Relaxed structures from a DFT study of BOCH(CH2N(CH3)2)(CH3) adsorbed on Ni(111)

They can include metastable forms and reference structures, such as a clean host or a free molecule. Learned potentials proposed many of the starting structures, and made any amorphous part.

A slab (BC5H12NNi64O, net moment 38.2 μB), relaxed in rev-vdW-DF2 with the first 32 atoms held:
84
Lattice="9.8909 0 0 -4.9455 8.5658 0 0 0 25" pbc="T T F"
Ni 0 0 6
Ni 2.473 0 6
Ni 4.946 0 6
Ni 7.418 0 6
Ni -1.236 2.141 6
Ni 1.236 2.141 6
Ni 3.709 2.141 6
Ni 6.182 2.141 6
Ni -2.473 4.283 6
Ni 0 4.283 6
Ni 2.473 4.283 6
Ni 4.946 4.283 6
Ni -3.709 6.424 6
Ni -1.236 6.424 6
Ni 1.236 6.424 6
Ni 3.709 6.424 6
Ni 0 1.428 8.019
Ni 2.473 1.428 8.019
Ni 4.946 1.428 8.019
Ni 7.418 1.428 8.019
Ni -1.236 3.569 8.019
Ni 1.236 3.569 8.019
Ni 3.709 3.569 8.019
Ni 6.182 3.569 8.019
Ni -2.473 5.71 8.019
Ni 0 5.71 8.019
Ni 2.473 5.71 8.019
Ni 4.946 5.71 8.019
Ni -3.709 7.852 8.019
Ni -1.236 7.852 8.019
Ni 1.236 7.852 8.019
Ni 3.709 7.852 8.019
Ni 3.72 0.71 10.014
Ni 6.186 0.711 10.033
Ni 8.661 0.708 10.026
Ni 4.948 2.854 10.028
Ni 7.425 2.857 10.029
Ni -1.234 4.992 10.024
Ni 1.241 4.994 10.022
Ni 3.717 4.992 10.027
Ni 6.189 4.995 10.026
Ni -2.47 7.134 10.012
Ni -0.001 7.134 10.033
Ni 2.48 7.134 10.033
Ni 4.958 7.137 10.032
Ni 1.232 0.73 10.059
Ni 0.022 2.842 10.069
Ni 2.459 2.837 10.072
Ni 2.49 0.012 11.999
Ni 4.965 0 12.027
Ni 3.732 2.134 12.015
Ni 6.186 2.138 12.033
Ni 8.644 2.128 12.009
Ni 0.005 4.299 12.005
Ni 2.482 4.295 12.012
Ni 4.952 4.28 12.027
Ni 7.422 4.27 12.027
Ni 1.242 6.424 12.03
Ni 3.716 6.421 12.033
Ni 2.476 8.558 12.034
Ni 4.936 8.56 12.021
Ni -1.226 6.414 12.073
Ni 6.179 6.41 12.074
Ni 1.25 2.138 12.325
B -2.481 7.175 13.408
H 3.274 0.74 14.389
H -0.288 3.79 14.411
H -0.959 2.132 14.508
N 1.165 2.24 14.5
H 2.039 4.162 14.575
H 0.522 0.253 14.725
O -2.462 7.421 14.733
H 3.201 2.828 14.758
C -0.159 2.798 14.869
C 2.193 3.17 15.026
C 2.646 0.241 15.154
C 1.265 0.917 15.192
H -0.236 2.896 15.971
H 2.104 3.255 16.127
H 0.965 1.07 16.249
H -0.603 8.293 16.38
C 3.366 0.219 16.488
H 3.527 1.243 16.854
H -2.172 8.235 17.234

A slab (BC5H12NNi64O, net moment 38.2 μB), relaxed in rev-vdW-DF2 with the first 32 atoms held:
84
Lattice="9.8909 0 0 -4.9455 8.5658 0 0 0 25" pbc="T T F"
Ni 0 0 6
Ni 2.473 0 6
Ni 4.946 0 6
Ni 7.418 0 6
Ni -1.236 2.141 6
Ni 1.236 2.141 6
Ni 3.709 2.141 6
Ni 6.182 2.141 6
Ni -2.473 4.283 6
Ni 0 4.283 6
Ni 2.473 4.283 6
Ni 4.946 4.283 6
Ni -3.709 6.424 6
Ni -1.236 6.424 6
Ni 1.236 6.424 6
Ni 3.709 6.424 6
Ni 0 1.428 8.019
Ni 2.473 1.428 8.019
Ni 4.946 1.428 8.019
Ni 7.418 1.428 8.019
Ni -1.236 3.569 8.019
Ni 1.236 3.569 8.019
Ni 3.709 3.569 8.019
Ni 6.182 3.569 8.019
Ni -2.473 5.71 8.019
Ni 0 5.71 8.019
Ni 2.473 5.71 8.019
Ni 4.946 5.71 8.019
Ni -3.709 7.852 8.019
Ni -1.236 7.852 8.019
Ni 1.236 7.852 8.019
Ni 3.709 7.852 8.019
Ni 1.24 0.71 10.028
Ni 3.715 0.71 10.034
Ni 6.18 0.711 10.015
Ni 2.474 2.856 10.03
Ni 4.953 2.853 10.027
Ni -1.228 4.995 10.022
Ni 1.245 4.995 10.03
Ni 3.711 4.992 10.02
Ni 6.186 4.992 10.024
Ni -2.466 7.135 10.031
Ni 0.013 7.135 10.036
Ni 2.477 7.136 10.012
Ni 4.947 7.141 10.023
Ni 8.665 0.73 10.063
Ni -0.012 2.843 10.072
Ni 7.442 2.836 10.071
Ni 4.939 0 12.034
Ni 7.411 0.011 12.009
Ni 1.257 2.132 12.017
Ni 3.716 2.139 12.032
Ni 6.171 2.134 12.015
Ni -2.471 4.296 12.005
Ni 0.013 4.297 12.01
Ni 2.48 4.27 12.03
Ni 4.952 4.279 12.022
Ni -3.704 6.421 12.026
Ni -1.229 6.427 12.028
Ni 3.726 6.408 12.034
Ni -4.923 8.56 12.021
Ni -2.464 8.559 12.034
Ni 1.238 6.414 12.101
Ni -1.23 2.138 12.328
B 2.492 7.16 13.407
H 4.467 8.374 14.328
H -1.481 4.379 14.413
N -1.233 2.272 14.514
H 6.886 3.445 14.545
H 0.615 3.296 14.595
H 0.753 1.529 14.745
O 2.707 7.351 14.724
H 6.949 1.081 14.761
C -1.962 3.51 14.888
C 0.15 2.4 15.033
C 3.692 8.344 15.124
C 7.952 1.152 15.206
H -1.945 3.644 15.988
H 0.136 2.499 16.136
H 7.834 1.437 16.272
H 4.774 6.885 16.282
C 4.305 7.868 16.425
H 0.127 0.01 16.77
H 3.533 7.781 17.204

A slab (BC5H12NNi64O, net moment 38.3 μB), relaxed in rev-vdW-DF2 with the first 32 atoms held:
84
Lattice="9.8909 0 0 -4.9455 8.5658 0 0 0 25" pbc="T T F"
Ni 0 0 6
Ni 2.473 0 6
Ni 4.946 0 6
Ni 7.418 0 6
Ni -1.236 2.141 6
Ni 1.236 2.141 6
Ni 3.709 2.141 6
Ni 6.182 2.141 6
Ni -2.473 4.283 6
Ni 0 4.283 6
Ni 2.473 4.283 6
Ni 4.946 4.283 6
Ni -3.709 6.424 6
Ni -1.236 6.424 6
Ni 1.236 6.424 6
Ni 3.709 6.424 6
Ni 0 1.428 8.019
Ni 2.473 1.428 8.019
Ni 4.946 1.428 8.019
Ni 7.418 1.428 8.019
Ni -1.236 3.569 8.019
Ni 1.236 3.569 8.019
Ni 3.709 3.569 8.019
Ni 6.182 3.569 8.019
Ni -2.473 5.71 8.019
Ni 0 5.71 8.019
Ni 2.473 5.71 8.019
Ni 4.946 5.71 8.019
Ni -3.709 7.852 8.019
Ni -1.236 7.852 8.019
Ni 1.236 7.852 8.019
Ni 3.709 7.852 8.019
Ni 1.241 0.712 10.026
Ni 3.716 0.712 10.024
Ni 6.186 0.705 10.028
Ni 8.658 0.711 10.027
Ni 0.006 2.854 10.023
Ni 2.474 2.854 10.03
Ni 4.951 2.852 10.03
Ni 7.428 2.856 10.026
Ni 1.24 4.995 10.013
Ni 3.713 4.997 10.028
Ni 6.187 4.993 10.024
Ni 2.476 7.133 10.024
Ni 4.949 7.136 10.026
Ni -1.232 5.019 10.069
Ni -2.451 7.127 10.066
Ni -0.015 7.123 10.073
Ni 0.002 0.001 12.02
Ni 2.478 0.016 12.007
Ni 4.955 0.012 12.02
Ni -1.232 2.136 12.026
Ni 1.24 2.128 12.033
Ni 3.718 2.143 12.028
Ni 6.189 2.138 12.032
Ni -0.001 4.258 12.039
Ni 4.948 4.274 12.027
Ni 7.415 4.268 12.016
Ni 1.257 6.434 12.041
Ni 3.723 6.427 12.029
Ni 6.174 6.412 12.003
Ni 2.479 8.564 12.026
Ni 2.493 4.273 12.059
Ni -1.239 6.434 12.338
B 1.222 4.973 13.4
H -1.581 4.408 14.421
H -3.529 6.146 14.433
H -3.053 7.873 14.393
N -1.433 6.507 14.545
O 1.241 5.065 14.736
H -0.813 8.511 14.702
C -2.833 6.895 14.845
H 0.498 7.324 14.919
H 0.004 2.69 15.131
C -0.553 7.538 15.143
C -1.227 5.154 15.155
C 0.168 4.783 15.656
H -2.983 6.958 15.942
C 0.206 3.304 16.023
H -1.876 5.071 16.049
H -0.704 7.591 16.24
H 1.199 3.042 16.412
H 0.411 5.392 16.542
H -0.548 3.074 16.79
